Relaxed surfaces of HfN2Sc2Pb2 (P-3m1)

Miller indices refer to the conventional cell with roughly a = 3.3 Å, c = 13.4 Å. A slab's termination, or an adsorbate's site, needn't be the most stable one. Unless it was free, the lattice is the bulk crystal's, which may come from another functional.

A (0001) slab (1 Hf, 2 N, 2 Pb and 2 Sc atoms), relaxed in r2SCAN:
7
Lattice="3.2767 0 0 -1.6384 2.8377 0 0 0 25.1422" pbc="T T F"
Pb 0 0 7.422
Sc 0 1.892 10.093
N 1.638 0.946 11.289
Hf 0 0 12.571
N 0 1.892 13.853
Sc 1.638 0.946 15.049
Pb 0 0 17.72
